Relaxed surfaces of TmIr2P2 (P4/nmm)

Miller indices refer to the conventional cell with roughly a = 4.1 Å, c = 9.6 Å. A slab's termination, or an adsorbate's site, needn't be the most stable one. Unless it was free, the lattice is the bulk crystal's, which may come from another functional.

A (112) slab (12 Ir, 12 P and 6 Tm atoms), relaxed in RPBE:
30
Lattice="5.8321 0 0 0 11.2233 0 0 0 21.6152" pbc="T T F"
P 1.71 2.685 7.915
P 4.122 2.685 7.915
Ir 0 4.345 7.968
P 0 10.119 7.95
Tm 2.916 5.392 8.435
Ir 1.402 8.367 8.561
Ir 4.43 8.367 8.561
Tm 2.916 11.139 8.552
P 0 6.437 8.792
Ir 0 1.032 8.915
Ir 2.916 2.791 10.073
P 2.916 8.596 10.277
Tm 0 3.738 10.657
P 1.424 1.066 10.808
P 4.408 1.066 10.808
Ir 1.434 6.677 10.808
Ir 4.398 6.677 10.808
Tm 0 9.617 10.958
P 2.916 4.759 11.338
Ir 2.916 10.564 11.542
Ir 0 1.1 12.7
P 0 6.917 12.823
Tm 2.916 2.216 13.063
Ir 1.402 4.988 13.054
Ir 4.43 4.988 13.054
Tm 2.916 7.963 13.18
Ir 0 9.01 13.647
P 0 3.236 13.665
P 1.71 10.669 13.701
P 4.122 10.669 13.701

A (112) slab with N added as an adsorbate (12 Ir, 1 N, 12 P and 6 Tm atoms), relaxed in RPBE with the first 18 atoms held:
31
Lattice="5.8321 0 0 0 11.2233 0 0 0 21.6152" pbc="T T F"
P 1.71 2.685 6.665
P 4.122 2.685 6.665
Ir 0 4.345 6.718
P 0 10.119 6.7
Tm 2.916 5.392 7.185
Ir 1.402 8.367 7.311
Ir 4.43 8.367 7.311
Tm 2.916 11.139 7.302
P 0 6.437 7.542
Ir 0 1.032 7.665
Ir 2.916 2.791 8.823
P 2.916 8.596 9.027
Tm 0 3.738 9.407
P 1.424 1.066 9.558
P 4.408 1.066 9.558
Ir 1.434 6.677 9.558
Ir 4.398 6.677 9.558
Tm 0 9.617 9.708
P 2.87 4.778 10.073
Ir 2.905 10.559 10.293
Ir 0.079 1.045 11.46
P 5.754 6.929 11.551
Ir 1.269 4.947 11.77
Ir 4.289 5.081 11.832
Tm 3.011 2.182 11.928
Tm 2.855 7.919 11.913
Ir 5.668 9.023 12.399
P 1.642 10.531 12.398
P 0.153 3.071 12.561
P 3.99 10.683 12.559
N 4.447 3.479 13.087

A (112) slab with N added as an adsorbate (12 Ir, 1 N, 12 P and 6 Tm atoms), relaxed in RPBE with the first 18 atoms held:
31
Lattice="5.8321 0 0 0 11.2233 0 0 0 21.6152" pbc="T T F"
P 1.71 2.685 6.665
P 4.122 2.685 6.665
Ir 0 4.345 6.718
P 0 10.119 6.7
Tm 2.916 5.392 7.185
Ir 1.402 8.367 7.311
Ir 4.43 8.367 7.311
Tm 2.916 11.139 7.302
P 0 6.437 7.542
Ir 0 1.032 7.665
Ir 2.916 2.791 8.823
P 2.916 8.596 9.027
Tm 0 3.738 9.407
P 1.424 1.066 9.558
P 4.408 1.066 9.558
Ir 1.434 6.677 9.558
Ir 4.398 6.677 9.558
Tm 0 9.617 9.708
P 2.916 4.754 10.093
Ir 2.916 10.549 10.345
Ir -0.001 1.122 11.473
P 0 6.938 11.58
Ir 1.407 5.006 11.817
Ir 4.425 5.005 11.817
Tm 2.916 7.919 11.908
Tm 2.916 2.174 11.954
P 1.604 10.736 12.336
P 4.227 10.736 12.336
P 0 3.266 12.45
Ir 0 9.022 12.482
N 2.915 0.158 13.304

A (112) slab with O added as an adsorbate (12 Ir, 1 O, 12 P and 6 Tm atoms), relaxed in RPBE with the first 18 atoms held:
31
Lattice="5.8321 0 0 0 11.2233 0 0 0 21.6152" pbc="T T F"
P 1.71 2.685 6.665
P 4.122 2.685 6.665
Ir 0 4.345 6.718
P 0 10.119 6.7
Tm 2.916 5.392 7.185
Ir 1.402 8.367 7.311
Ir 4.43 8.367 7.311
Tm 2.916 11.139 7.302
P 0 6.437 7.542
Ir 0 1.032 7.665
Ir 2.916 2.791 8.823
P 2.916 8.596 9.027
Tm 0 3.738 9.407
P 1.424 1.066 9.558
P 4.408 1.066 9.558
Ir 1.434 6.677 9.558
Ir 4.398 6.677 9.558
Tm 0 9.617 9.708
P 2.909 4.757 10.075
Ir 2.886 10.562 10.334
Ir 0.146 1.153 11.44
P 5.764 6.875 11.543
Ir 4.418 4.948 11.813
Ir 1.41 5.012 11.811
Tm 3.011 2.216 11.889
Tm 2.741 7.822 11.939
P 1.454 10.478 12.36
P 0.074 3.264 12.471
Ir 5.597 8.929 12.457
P 3.825 10.405 12.53
O 4.041 0.681 13.111

A (112) slab with O added as an adsorbate (12 Ir, 1 O, 12 P and 6 Tm atoms), relaxed in RPBE with the first 18 atoms held:
31
Lattice="5.8321 0 0 0 11.2233 0 0 0 21.6152" pbc="T T F"
P 1.71 2.685 6.665
P 4.122 2.685 6.665
Ir 0 4.345 6.718
P 0 10.119 6.7
Tm 2.916 5.392 7.185
Ir 1.402 8.367 7.311
Ir 4.43 8.367 7.311
Tm 2.916 11.139 7.302
P 0 6.437 7.542
Ir 0 1.032 7.665
Ir 2.916 2.791 8.823
P 2.916 8.596 9.027
Tm 0 3.738 9.407
P 1.424 1.066 9.558
P 4.408 1.066 9.558
Ir 1.434 6.677 9.558
Ir 4.398 6.677 9.558
Tm 0 9.617 9.708
P 2.913 4.746 10.08
Ir 2.913 10.551 10.388
Ir 0.035 1.119 11.446
P 5.806 6.872 11.533
Ir 1.411 4.986 11.813
Ir 4.4 4.988 11.822
Tm 2.802 7.967 11.923
Tm 2.944 2.155 12.017
P 1.303 10.486 12.202
P 5.826 3.244 12.411
P 4.273 10.834 12.457
Ir 5.573 8.832 12.594
O 3.465 0.58 13.47
